Relaxed structures from a DFT study of Ga on Si's site next to N on O's site in SiO2 (P3221)

They can include metastable forms, forms that only their symmetry keeps from distorting, and reference structures, such as a clean host or a free molecule. Many lattices were held, and may come from another functional. Learned potentials proposed many of the starting structures, and made any amorphous part.

A supercell with the defect (1 Ga, 1 N, 95 O and 47 Si atoms, net moment 2 μB), relaxed in HSE06:
144
Lattice="-12.2981 4.2602 0 -2.4596 -12.7805 0 7.3788 4.2602 10.8321" pbc="T T T"
Si -8.468 -6.276 0.032
Si -11.002 -2.049 0.002
O -6.981 -6.023 0.602
O -2.163 -6.025 0.602
O -11.646 -5.853 0.626
O -4.636 -1.779 0.644
O -7.104 2.496 0.626
O -4.669 -10.267 0.681
O -9.557 -1.782 0.66
O -12.027 2.518 0.656
O -9.56 1.759 1.133
O -4.648 1.764 1.139
N -2.185 -10.975 1.197
O -4.572 -6.766 1.202
O -12.01 -2.536 1.159
O -7.091 -2.494 1.155
O -2.18 -2.505 1.156
O -9.346 -6.797 1.284
Si -10.842 -6.501 1.831
Si -6.041 -6.521 1.815
Si -1.174 -6.532 1.771
Si -8.539 -2.259 1.816
Si -3.638 -2.288 1.803
Si -11.002 2.012 1.794
Si -6.102 2.011 1.789
Si -3.789 -10.749 1.918
O -11.506 -7.873 2.385
O -1.696 -7.907 2.439
O -6.601 0.631 2.443
O -6.575 -7.9 2.454
O -4.141 -3.664 2.464
O -9.031 -3.64 2.477
O 0.784 -3.621 2.454
O -1.766 0.622 2.507
O -1.091 -5.402 2.925
O 1.378 -1.099 2.924
O -6.014 3.137 2.939
O -3.586 -9.631 3.032
O -6.01 -5.406 2.982
O -3.589 -1.177 2.977
O -8.462 -1.131 2.969
O -10.805 -5.478 3.086
Si -7.531 -8.518 3.6
Si -2.606 -8.484 3.631
Si -5.082 -4.263 3.633
Si -0.153 -4.276 3.593
Si -7.523 0.007 3.611
Si -9.968 4.296 3.557
Si -9.919 -4.272 3.665
Si -2.687 -0.049 3.666
O -3.535 -7.337 4.244
O 1.384 1.183 4.187
O -8.462 -7.383 4.257
O -10.883 -3.149 4.297
O -6.007 -3.112 4.271
O -1.084 -3.141 4.256
O -3.615 1.091 4.307
O -8.453 1.154 4.253
O 0.779 -4.91 4.744
O -9.059 3.668 4.728
O -1.681 -9.128 4.78
O -4.164 -4.875 4.811
O -8.952 -4.849 4.821
O -1.705 -0.653 4.782
O -6.57 -0.609 4.758
O -4.142 3.611 4.751
Si -8.509 -6.273 5.427
Si -3.618 -6.252 5.434
Si 1.313 -6.265 5.428
Si -6.072 -1.986 5.428
Si -1.153 -2.027 5.419
Si -3.659 2.242 5.443
Si -8.539 2.295 5.39
Si 1.293 2.253 5.398
O 0.299 -1.749 6.05
O -7.089 2.58 6.026
O -7.048 -6.096 6.067
O -2.161 -6.007 6.067
O -4.614 -1.766 6.083
O -9.55 -1.725 6.095
O -2.198 2.457 6.079
O 2.734 2.473 6.071
O 0.265 1.719 6.521
O -4.598 -6.84 6.57
O 0.294 -6.759 6.577
O -7.093 -2.452 6.581
O -2.145 -2.525 6.582
O 2.756 -2.46 6.552
O -4.668 1.777 6.606
O -7.086 6.025 6.565
Si -6.052 -6.61 7.221
Si -1.156 -6.513 7.224
Si -3.605 -2.309 7.224
Si 1.308 -2.234 7.214
Si -6.138 2.032 7.21
Si -1.167 1.961 7.22
Si 3.762 1.999 7.221
Si -8.537 -2.226 7.251
O -4.09 -3.731 7.798
O -6.727 0.655 7.785
O -1.677 -7.892 7.867
O -9.046 -3.624 7.869
O 0.783 -3.615 7.854
O -1.672 0.582 7.883
O 3.263 0.626 7.895
O -4.134 4.795 7.857
O -5.965 -5.507 8.38
O -1.077 -5.391 8.379
O 3.801 -5.387 8.43
O -3.522 -1.212 8.414
O 1.377 -1.117 8.374
O -6.064 3.117 8.401
O -1.059 3.093 8.365
O 3.834 3.135 8.363
Si 2.317 -8.518 9.015
Si -5.069 -4.301 8.962
Si -0.144 -4.245 9.013
Si 2.3 0.021 9.041
Si -7.61 0.089 9.021
Si -5.081 4.223 9.033
Si -0.154 4.255 9.017
Si -2.589 -0.056 9.054
O -6.04 -3.151 9.468
O 3.708 -3.013 9.59
O 1.347 1.171 9.643
O 1.381 -7.382 9.669
O -1.076 -3.125 9.69
O -3.53 1.089 9.681
O -5.985 5.392 9.674
O -1.105 5.387 9.653
O -4.142 -4.879 10.161
O 0.798 -4.873 10.164
O -1.638 -0.648 10.215
O -6.67 -0.346 10.233
O -4.153 3.586 10.185
O 5.689 3.63 10.186
O 0.777 3.656 10.193
O 3.195 -0.564 10.25
Ga -5.804 -1.84 10.639
Si 1.268 -6.26 10.81
Si 3.738 -1.971 10.824
Si 6.209 2.249 10.828
Si 1.286 2.266 10.826
Si -1.177 6.519 10.804
